Relaxed point defects in Zn3HgO4 (Pm)

Each is one defect in a periodic cell, named by the atoms that it adds and removes. Nearby atoms may have rearranged, and its site needn't be the most stable one. Unless it was free, the lattice is the bulk crystal's, which may come from another functional.

One O vacancy (Hg8O31Zn24), relaxed in r2SCAN:
63
Lattice="-5.8085 -6.5411 5.3851 11.6169 0 -10.7702 0.1291 0 10.8679" pbc="T T T"
O 7.82 -3.256 -5.818
Zn 8.87 -1.602 -5.364
Zn 5.825 -0.009 -5.377
Zn 5.845 -3.268 -5.338
O 5.907 -3.267 -3.371
O 8.976 -1.685 -3.395
O 5.695 -0.004 -3.405
O 11.544 -0.006 -3.395
Hg 8.172 -3.613 -2.817
Zn 5.053 -4.906 -2.67
Zn 4.991 -1.702 -2.653
Hg 7.739 -0.02 -2.559
O 4.962 -4.906 -0.669
O 4.952 -1.631 -0.654
O 1.986 -6.532 -0.403
O 1.986 -3.28 -0.403
O 7.882 -3.246 -0.362
O 2.011 -0.014 -0.433
Zn 3.078 -4.906 0.041
Zn 0.017 -3.262 0.008
Zn 5.938 -3.275 -0.016
Zn 3.062 -1.668 0.021
Zn 0.037 -0.002 0.047
Zn 8.933 -1.642 0.073
Zn 5.868 -0.004 0.059
O 3.208 -4.906 1.99
O -0.113 -3.267 1.98
O 5.736 -3.264 1.99
O 3.168 -1.585 1.99
O 9.167 -1.547 2.022
O 0.099 -0.004 2.014
Zn -0.915 -4.906 2.698
Hg 7.799 -3.144 2.723
Zn -0.818 -1.569 2.732
Zn 4.971 -4.906 2.784
Hg 1.93 -3.251 2.826
Zn 4.946 -1.654 2.787
O -0.892 -4.906 4.734
O -0.857 -1.64 4.731
O 5.049 -4.906 4.776
O 5.031 -1.652 4.768
O 2.074 -0.024 5.023
O 2.039 -6.522 5.092
Zn -2.811 -4.906 5.098
O 2.039 -3.29 5.092
Zn 0.06 -3.267 5.444
Zn 3.159 -4.906 5.489
Zn 3.125 -1.629 5.458
O -0.13 -6.489 7.431
O 3.399 -4.906 7.422
O -0.13 -3.323 7.431
O 3.358 -1.723 7.407
Hg -3.445 -6.199 7.953
Hg 1.99 -0.127 8.108
Hg 1.984 -6.478 8.178
Zn -0.952 -4.906 8.242
Hg 1.984 -3.333 8.178
Zn -0.862 -1.617 8.172
O -0.81 -4.906 10.205
O -0.777 -1.618 10.154
Zn -5.679 -6.536 10.754
Zn -2.745 -4.906 10.891
O -2.575 -4.906 12.857
